Relaxed structures: Be3ZnSe4

Biaxial strain was applied to Be3ZnSe4 in the (110) plane. Positive strain is tensile. The atoms and the rest of the lattice relaxed, so that the only stress is the imposed one.

Be3ZnSe4 (P-43m), relaxed in r2SCAN+D4 (VASP):
{"group": "P-43m", "cell": {"a": 5.278}, "sites": [["Be", "3c", 0, 0.5, 0.5], ["Se", "4e", 0.2619, 0.2619, 0.2619], ["Zn", "1a", 0, 0, 0]]}

Be3ZnSe4 (P-43m), +0.5% biaxial strain in the (110) plane, relaxed in r2SCAN (VASP):
{"group": "Cmm2", "cell": {"a": 7.47, "b": 7.528, "c": 5.323}, "sites": [["Be", "2b", 0, 0.5, 0.9999], ["Be", "4c", 0.25, 0.25, 0.5003], ["Se", "4d", 0.2384, 0.5, 0.7378], ["Se", "4e", 0, 0.2619, 0.2614], ["Zn", "2a", 0, 0, 0.0012]]}

Be3ZnSe4 (P-43m), +0.5% biaxial strain in the (110) plane, relaxed in PBEsol (Quantum ESPRESSO):
{"group": "Cmm2", "cell": {"a": 7.418, "b": 7.477, "c": 5.287}, "sites": [["Be", "2b", 0, 0.5, 0.9998], ["Be", "4c", 0.25, 0.25, 0.5004], ["Se", "4d", 0.2379, 0.5, 0.7372], ["Se", "4e", 0, 0.2625, 0.2617], ["Zn", "2a", 0, 0, 0.0015]]}

Be3ZnSe4 (P-43m), +0.5% biaxial strain in the (110) plane, relaxed in r2SCAN+D4 (VASP):
{"group": "Cmm2", "cell": {"a": 7.443, "b": 7.502, "c": 5.305}, "sites": [["Be", "2b", 0, 0.5, 0.9993], ["Be", "4c", 0.25, 0.25, 0.5003], ["Se", "4d", 0.2385, 0.5, 0.7376], ["Se", "4e", 0, 0.2622, 0.2614], ["Zn", "2a", 0, 0, 0.0022]]}

Be3ZnSe4 (P-43m), +1% biaxial strain in the (110) plane, relaxed in r2SCAN (VASP):
{"group": "Cmm2", "cell": {"a": 7.45, "b": 7.565, "c": 5.349}, "sites": [["Be", "2b", 0, 0.5, 0.9997], ["Be", "4c", 0.25, 0.25, 0.5006], ["Se", "4d", 0.2386, 0.5, 0.7374], ["Se", "4e", 0, 0.262, 0.2609], ["Zn", "2a", 0, 0, 0.0024]]}

Be3ZnSe4 (P-43m), +1% biaxial strain in the (110) plane, relaxed in PBEsol (Quantum ESPRESSO):
{"group": "Cmm2", "cell": {"a": 7.397, "b": 7.514, "c": 5.313}, "sites": [["Be", "2b", 0, 0.5, 0.9996], ["Be", "4c", 0.25, 0.25, 0.5008], ["Se", "4d", 0.2382, 0.5, 0.7368], ["Se", "4e", 0, 0.2626, 0.2612], ["Zn", "2a", 0, 0, 0.0029]]}

Be3ZnSe4 (P-43m), +1% biaxial strain in the (110) plane, relaxed in r2SCAN+D4 (VASP):
{"group": "Cmm2", "cell": {"a": 7.423, "b": 7.539, "c": 5.331}, "sites": [["Be", "2b", 0, 0.5, 0.9991], ["Be", "4c", 0.25, 0.25, 0.5006], ["Se", "4d", 0.2387, 0.5, 0.7373], ["Se", "4e", 0, 0.2623, 0.2609], ["Zn", "2a", 0, 0, 0.0035]]}

Be3ZnSe4 (P-43m), +1.5% biaxial strain in the (110) plane, relaxed in r2SCAN (VASP):
{"group": "Cmm2", "cell": {"a": 7.432, "b": 7.602, "c": 5.376}, "sites": [["Be", "2b", 0, 0.5, 0.9994], ["Be", "4c", 0.25, 0.25, 0.5008], ["Se", "4d", 0.2388, 0.5, 0.7371], ["Se", "4e", 0, 0.2621, 0.2605], ["Zn", "2a", 0, 0, 0.0036]]}

Be3ZnSe4 (P-43m), +1.5% biaxial strain in the (110) plane, relaxed in PBEsol (Quantum ESPRESSO):
{"group": "Cmm2", "cell": {"a": 7.377, "b": 7.551, "c": 5.339}, "sites": [["Be", "2b", 0, 0.5, 0.9994], ["Be", "4c", 0.25, 0.25, 0.5011], ["Se", "4d", 0.2384, 0.5, 0.7364], ["Se", "4e", 0, 0.2627, 0.2607], ["Zn", "2a", 0, 0, 0.0042]]}

Be3ZnSe4 (P-43m), +1.5% biaxial strain in the (110) plane, relaxed in r2SCAN+D4 (VASP):
{"group": "Cmm2", "cell": {"a": 7.405, "b": 7.576, "c": 5.357}, "sites": [["Be", "2b", 0, 0.5, 0.9989], ["Be", "4c", 0.25, 0.25, 0.5008], ["Se", "4d", 0.2389, 0.5, 0.7369], ["Se", "4e", 0, 0.2624, 0.2605], ["Zn", "2a", 0, 0, 0.0046]]}

Be3ZnSe4 (P-43m), +1.5% biaxial strain in the (110) plane, other dimensions held, relaxed in r2SCAN (VASP):
{"group": "Cmm2", "cell": {"a": 7.49, "b": 7.602, "c": 5.376}, "sites": [["Be", "2b", 0, 0.5, 0.9996], ["Be", "4c", 0.25, 0.25, 0.5005], ["Se", "4d", 0.2387, 0.5, 0.7376], ["Se", "4e", 0, 0.2619, 0.2609], ["Zn", "2a", 0, 0, 0.0024]]}

Be3ZnSe4 (P-43m), +1.5% biaxial strain in the (110) plane, other dimensions held, relaxed in PBEsol (Quantum ESPRESSO):
{"group": "Cmm2", "cell": {"a": 7.44, "b": 7.551, "c": 5.339}, "sites": [["Be", "2b", 0, 0.5, 0.9996], ["Be", "4c", 0.25, 0.25, 0.5007], ["Se", "4d", 0.2383, 0.5, 0.737], ["Se", "4e", 0, 0.2624, 0.2612], ["Zn", "2a", 0, 0, 0.0026]]}

Be3ZnSe4 (P-43m), +1.5% biaxial strain in the (110) plane, other dimensions held, relaxed in r2SCAN+D4 (VASP):
{"group": "Cmm2", "cell": {"a": 7.464, "b": 7.576, "c": 5.357}, "sites": [["Be", "2b", 0, 0.5, 0.9989], ["Be", "4c", 0.25, 0.25, 0.5005], ["Se", "4d", 0.2389, 0.5, 0.7375], ["Se", "4e", 0, 0.2622, 0.2608], ["Zn", "2a", 0, 0, 0.0035]]}
